Relaxed structures from a DFT study of an O vacancy near the interface of SiO2 on Si0.75Ge0.25(001) strained to Si

They can include metastable forms and reference structures, such as a clean host or a free molecule. Learned potentials proposed many of the starting structures, and made any amorphous part.

A periodic cell (Ge40H12O137Si226), relaxed in HSE06:
415
Lattice="10.8886 10.8886 0 -10.8886 10.8886 0 0.5327 0.1803 30.2467" pbc="T T T"
O -2.561 2.692 0.234
O -8.062 8.194 0.176
O -2.552 13.594 0.274
Si 1.814 7.226 0.572
Si 3.799 9.153 0.61
Si -6.941 9.315 0.647
Si -6.464 15.029 0.647
Si 4.419 15.018 0.642
Si 1.669 17.989 0.612
Si -9.595 12.149 0.711
Si 1.293 12.125 0.718
Si -1.451 3.773 0.833
Si -3.418 7.371 0.787
Si -1.716 9.098 0.755
Si -3.625 12.447 0.778
Si 7.245 12.44 0.769
Si -3.439 18.262 0.784
Si -1.741 19.996 0.758
Si -1.435 14.663 0.852
Si 2.85 5.469 1.85
Si 5.547 8.182 1.938
Si 2.836 16.315 1.861
Si -2.57 5.505 1.984
Si -5.292 8.202 1.956
Si 0.147 8.2 1.953
Si -8.059 10.916 1.985
Si 2.816 10.852 1.97
Si -2.563 16.405 1.988
Si 0.097 19.089 1.974
Si -2.574 10.843 2.105
Si 8.302 10.852 2.104
Si 5.682 13.648 2.053
Si -5.203 13.651 2.057
Si 0.059 2.607 2.162
Si 0.077 13.489 2.174
Si 1.516 4.084 3.286
Si -6.673 6.783 3.27
Si 4.22 6.775 3.296
Si -9.414 9.545 3.349
Si -6.672 12.291 3.324
Si 4.211 12.262 3.297
Si 1.522 14.954 3.314
Si -3.896 4.139 3.404
Si -1.163 6.797 3.351
Si -4.019 9.55 3.41
Si 1.469 9.536 3.374
Si 6.843 9.546 3.384
Si -3.887 15.029 3.403
Si -1.183 17.691 3.379
Si -1.257 12.171 3.518
Si 9.627 12.173 3.515
Ge 0.155 5.405 4.746
Si -8.013 8.17 4.663
Si -2.571 8.178 4.697
Si 2.876 8.164 4.681
Si 2.885 13.628 4.699
Si -8.011 13.655 4.699
Ge 5.539 16.335 4.746
Si -2.597 19.073 4.699
Si -2.574 2.751 4.78
Ge 0.127 10.822 4.85
Ge -5.37 10.912 4.782
Ge 5.512 10.906 4.777
Si -2.569 13.639 4.781
Ge -5.34 16.327 4.759
Ge 0.154 16.294 4.752
Ge 0.13 21.711 4.837
Ge -3.932 6.836 6.138
Ge 1.538 6.818 6.138
Si -6.724 9.503 6.133
Si 4.165 9.503 6.14
Ge -9.365 12.286 6.144
Si 4.196 14.956 6.143
Ge 1.541 17.713 6.13
Si -1.216 4.058 6.166
Si -1.274 9.471 6.187
Ge -3.952 12.293 6.175
Ge 1.527 12.28 6.154
Ge 6.932 12.29 6.17
Si -1.215 14.947 6.17
Si -6.695 14.962 6.153
Ge -3.936 17.727 6.15
Si -1.279 20.365 6.176
Si -2.573 5.423 7.513
Si 2.877 5.436 7.545
Si 0.117 8.149 7.529
Si -5.339 8.195 7.519
Si 5.547 8.195 7.529
Si -8.035 10.872 7.524
Si -2.591 10.876 7.544
Si 2.854 10.868 7.533
Si 8.297 10.878 7.54
Si -5.338 13.643 7.545
Si 5.551 13.643 7.542
Si -2.572 16.313 7.517
Si 2.877 16.323 7.536
Si 0.113 19.04 7.52
Si 0.128 2.726 7.552
Si 0.129 13.615 7.556
Si 1.518 4.062 8.89
Si -1.237 6.789 8.875
Si 4.206 6.831 8.905
Si -3.968 9.529 8.889
Si 1.484 9.506 8.878
Si 6.923 9.531 8.891
Si -6.701 12.269 8.863
Si -1.251 12.258 8.907
Si 4.189 12.271 8.864
Si 9.637 12.259 8.905
Si -3.932 14.967 8.888
Si 1.519 14.953 8.889
Si 6.958 14.966 8.886
Si -1.234 17.68 8.874
Si 4.208 17.718 8.895
Si 1.482 20.398 8.87
Si -2.593 8.156 10.216
Si -2.591 19.045 10.217
Ge 0.121 5.405 10.264
Si 2.849 8.195 10.274
Ge -5.359 10.911 10.262
Ge 0.112 10.858 10.281
Ge 5.531 10.913 10.263
Si -8.004 13.62 10.267
Si -2.591 13.63 10.288
Si 2.884 13.622 10.267
Si 8.299 13.63 10.287
Ge -5.308 16.327 10.278
Ge 0.122 16.296 10.264
Ge 5.581 16.327 10.274
Si 2.849 19.084 10.265
Ge 0.112 21.747 10.277
Si -1.288 9.472 11.631
Si 9.602 9.474 11.63
Si -1.233 4.064 11.689
Ge -3.914 6.827 11.69
Ge 1.513 6.789 11.677
Si -6.727 9.567 11.665
Si 4.164 9.569 11.668
Ge -9.356 12.252 11.67
Ge -3.999 12.303 11.704
Ge 1.534 12.253 11.67
Ge 6.891 12.304 11.705
Si -6.665 14.955 11.677
Si -1.233 14.953 11.688
Si 4.224 14.956 11.675
Ge -3.912 17.716 11.691
Ge 1.516 17.681 11.675
Si 0.147 2.715 13.031
Si 0.046 8.111 13.005
Si -5.342 8.235 12.984
Si 5.548 8.236 12.985
Si -2.659 10.815 12.978
Si 8.232 10.816 12.978
Si 0.147 13.604 13.03
Si 0.047 19.001 13.005
Si -2.554 5.425 13.085
Si 2.918 5.421 13.062
Si -8.03 10.898 13.125
Si 2.859 10.899 13.125
Si -2.553 16.314 13.085
Si 2.919 16.312 13.06
Si -5.361 13.673 13.159
Si 5.529 13.675 13.157
Si -1.278 12.175 14.234
Si 9.613 12.176 14.236
Si 1.424 9.435 14.312
Si 1.423 20.325 14.313
Si 1.554 4.045 14.39
Si 4.262 6.886 14.36
Si -4.015 9.523 14.41
Si 6.876 9.524 14.411
Si 1.555 14.935 14.388
Si 4.262 17.774 14.36
Si -1.25 6.803 14.481
Si 4.173 12.308 14.55
Si -3.915 15.021 14.489
Si 6.974 15.022 14.49
Si -1.25 17.691 14.481
Si -6.717 12.306 14.552
Si 0.008 10.758 15.578
Si 10.896 10.758 15.582
Si 2.808 8.158 15.698
Si -2.515 13.533 15.677
Si 8.374 13.535 15.677
Si 2.807 19.046 15.696
Ge 0.204 5.411 15.784
Ge -5.118 5.749 15.833
Ge 5.768 5.746 15.832
Si -2.634 8.213 15.793
Si 8.254 8.213 15.793
Ge 0.204 16.299 15.784
Si 3.007 2.966 15.941
Ge -5.312 10.913 15.889
Ge 5.578 10.916 15.888
Si 3.011 13.859 15.937
O 1.056 0.887 16.32
O 1.06 11.779 16.305
Si -0.819 14.514 16.948
Si -0.821 3.628 16.95
Si 4.199 4.602 17.067
Si 1.807 6.571 17.103
Si -6.928 9.61 17.09
Si 3.963 9.614 17.089
Si -1.483 9.756 17.07
Si 9.403 9.755 17.071
Si -3.594 12.054 17.129
Si 7.296 12.056 17.13
Si 4.201 15.493 17.066
Si 1.808 17.459 17.102
Si 0.793 2.021 17.445
O 2.301 2.632 17.44
Si 0.798 12.908 17.436
O 2.305 13.52 17.435
Ge -3.956 7.182 17.505
Ge 6.93 7.182 17.501
O 3.018 5.603 17.631
O -2.524 10.909 17.623
O 8.364 10.91 17.623
O 3.019 16.493 17.63
H -7.861 10.541 17.779
H 3.029 10.544 17.778
H -1.27 4.015 18.298
O -5.873 14.871 18.33
H -1.264 14.899 18.298
O 5.018 14.874 18.329
O 1.087 7.212 18.412
O -0.904 8.963 18.383
O -4.086 12.916 18.423
O 6.805 12.919 18.423
O 1.088 18.102 18.411
O -0.904 19.852 18.383
Si -5.553 8.572 18.621
Si 5.338 8.577 18.62
O 0.284 1.264 18.78
O 0.294 12.141 18.767
Si -4.574 14.304 19.092
Si 6.314 14.305 19.094
O -3.348 15.371 19.143
Si -0.263 18.571 19.148
O -3.349 4.485 19.153
O -1.305 6.433 19.201
Si -0.262 7.685 19.151
O -1.304 17.319 19.191
Si -2.881 6.033 19.39
Si -2.881 16.919 19.382
O -4.966 9.871 19.456
O 5.931 9.869 19.461
O -6.118 7.547 19.778
O 4.761 7.552 19.772
Si 0.022 1.276 20.368
Si 0.024 12.162 20.354
O 0.161 8.177 20.63
O -5.053 14.011 20.59
O 5.829 14.006 20.589
O 0.157 19.059 20.629
O -1.56 12.102 20.734
O 9.329 12.111 20.761
O 0.67 2.636 20.912
O 0.663 13.529 20.893
O -3.141 6.327 20.979
Si -5.252 10.431 20.952
Si 5.638 10.43 20.956
O -10.197 10.807 20.961
O 0.699 10.813 20.959
O -6.243 11.699 21.014
O 4.64 11.693 21.011
O -3.139 17.213 20.971
O -7.634 13.882 21.246
O 3.248 13.876 21.24
Si -6.311 7.694 21.384
Si 4.575 7.692 21.379
Si 4.704 13.248 21.455
Si -6.177 13.254 21.459
Si 0.048 9.47 21.59
O -3.848 10.91 21.561
O 7.035 10.921 21.573
O 1.593 15.883 21.634
Si 0.038 20.353 21.589
O 1.596 4.992 21.652
O 3.055 7.285 21.733
O 3.055 18.175 21.731
Si 1.784 3.373 21.806
O -5.957 9.227 21.783
O 4.936 9.222 21.785
O -1.532 9.737 21.844
O 9.346 9.73 21.836
Si -2.296 11.161 21.84
Si 1.776 14.264 21.791
Si 8.589 11.158 21.856
O -5.342 6.721 22.223
O 5.544 6.71 22.208
Si -3.857 6.128 22.423
Si -3.856 17.019 22.415
Si 2.334 6.102 22.564
Si 2.33 16.99 22.553
O -3.917 4.571 22.881
O -3.905 15.465 22.884
O 0.788 9.193 22.988
O -5.675 13.439 22.986
O 5.205 13.431 22.983
O 0.771 20.075 22.99
O 1.527 2.844 23.305
O -2.162 11.85 23.285
O 8.73 11.822 23.313
O 1.51 13.739 23.291
O 3.467 16.161 23.35
O 3.471 5.282 23.368
O -3.136 6.958 23.613
O 1.332 17.615 23.65
O -3.143 17.867 23.597
O 1.338 6.733 23.659
Si -4.689 14.404 23.833
Si 6.19 14.397 23.83
H 1.947 14.154 24.039
H 1.957 3.262 24.055
Si 0.678 8.11 24.175
Si 0.671 18.989 24.176
O -0.852 7.813 24.51
O -0.856 18.685 24.524
Si -2.805 12.107 24.733
O -3.689 13.459 24.673
O 7.194 13.455 24.668
Si 8.085 12.11 24.755
Si 3.916 5.133 24.901
O -5.563 15.249 24.902
O 5.314 15.239 24.899
Si 3.909 16.019 24.883
Si -2.291 18.135 24.946
Si -2.275 7.247 24.952
O -3.706 10.817 25.167
O 7.186 10.829 25.216
O 1.403 8.674 25.485
O 2.722 15.125 25.541
O 1.4 19.556 25.48
O 2.735 4.235 25.561
O 4.052 6.58 25.587
O 4.053 17.469 25.559
O -1.571 12.351 25.746
O -2.096 5.858 25.778
O 9.314 12.383 25.765
O -2.136 16.731 25.753
O -2.933 8.385 25.906
O 7.941 8.38 25.909
O -5.445 8.827 25.978
O 5.428 8.836 25.968
H -8.03 10.623 26.137
H 2.858 10.633 26.138
Si -4.008 9.569 26.166
Si 6.87 9.565 26.187
O 0.769 2.71 26.416
O 0.764 13.583 26.404
Si -6.345 7.655 26.664
Si 4.539 7.671 26.674
Si -8.732 9.451 26.671
Si 2.154 9.463 26.673
Si 2.034 14.475 26.848
Si -0.724 2.265 26.893
Si 2.041 3.593 26.87
Si -0.734 13.137 26.872
O -1.522 14.519 27.215
Si -1.904 16.099 27.224
O -1.494 3.652 27.255
Si -1.867 5.236 27.255
O -7.644 8.395 27.289
O 3.241 8.411 27.31
O -7.755 13.535 27.58
O 3.139 13.547 27.561
O -3.972 10.203 27.662
O 6.881 10.159 27.7
O 5.377 14.998 27.678
O -5.577 15.058 27.669
O -5.498 6.804 27.763
O 5.391 6.849 27.791
O 1.082 9.963 27.779
O 1.623 15.679 27.829
O 1.079 20.842 27.772
O 1.647 4.797 27.857
O -0.696 16.933 27.937
O -0.656 6.077 27.962
O -5.516 12.36 28.016
O -3.276 16.281 28.047
O -3.249 5.413 28.067
O -0.551 12.077 28.091
O 10.352 12.082 28.102
O 5.311 12.295 28.054
Si -6.313 13.739 28.272
Si 4.575 13.713 28.275
Si 6.056 16.328 28.338
Si -4.852 16.353 28.341
Si -4.732 11.137 28.742
Si 0.636 5.596 28.829
Si 0.118 10.772 28.795
Si 11.022 10.77 28.798
Si 6.076 11.058 28.782
Si 0.584 16.433 28.801
O -0.979 9.747 29.417
O 9.917 9.756 29.426
O 1.494 6.792 29.511
O 5.007 10.091 29.535
O 1.396 17.624 29.528
H -3.169 7.327 29.599
O -5.776 10.21 29.561
H -3.162 18.197 29.594
O -3.657 11.83 29.72
O 7.133 11.756 29.784
O -6.487 14.063 29.849
O 4.381 14.062 29.844
O 0.049 4.551 29.908
O 0.022 15.367 29.865
O -5.087 16.267 29.947
O 5.797 16.255 29.942
H 2.384 2.375 29.98
H 2.399 13.228 29.986
O -9.919 11.231 30.096
O 0.938 11.235 30.101
